Relaxed structures: CuAl3As2Se2

In CuAl3As2Se2, every Cu atom was replaced by Li or Au. Each began in the structure of CuAl3As2Se2, and the atoms and the lattice relaxed within its symmetry.

CuAl3As2Se2 (P-4m2), relaxed in PBEsol+U (Quantum ESPRESSO):
{"group": "P-4m2", "cell": {"a": 3.974, "c": 11.273}, "sites": [["Al", "1d", 0, 0, 0.5], ["Al", "2f", 0.5, 0.5, 0.2467], ["As", "2g", 0, 0.5, 0.3728], ["Cu", "1a", 0, 0, 0], ["Se", "2g", 0, 0.5, 0.8784]]}

LiAl3As2Se2 (P-4m2), relaxed in PBEsol (our DFT code):
{"group": "P-4m2", "cell": {"a": 3.966, "c": 11.605}, "sites": [["Al", "1d", 0, 0, 0.5], ["Al", "2f", 0.5, 0.5, 0.2538], ["As", "2g", 0, 0.5, 0.3765], ["Li", "1a", 0, 0, 0], ["Se", "2g", 0, 0.5, 0.8671]]}

AuAl3As2Se2 (P-4m2), unstable to distortion according to a learned potential, relaxed in PBEsol (our DFT code):
{"group": "P-4m2", "cell": {"a": 4.009, "c": 11.649}, "sites": [["Al", "1d", 0, 0, 0.5], ["Al", "2f", 0.5, 0.5, 0.2575], ["As", "2g", 0, 0.5, 0.3781], ["Au", "1a", 0, 0, 0], ["Se", "2g", 0, 0.5, 0.8615]]}

AuAl3As2Se2 (P-4m2), unstable to distortion according to a learned potential, relaxed in PBEsol+U (Quantum ESPRESSO):
{"group": "P-4m2", "cell": {"a": 4.01, "c": 11.649}, "sites": [["Al", "1d", 0, 0, 0.5], ["Al", "2f", 0.5, 0.5, 0.2573], ["As", "2g", 0, 0.5, 0.378], ["Au", "1a", 0, 0, 0], ["Se", "2g", 0, 0.5, 0.8617]]}
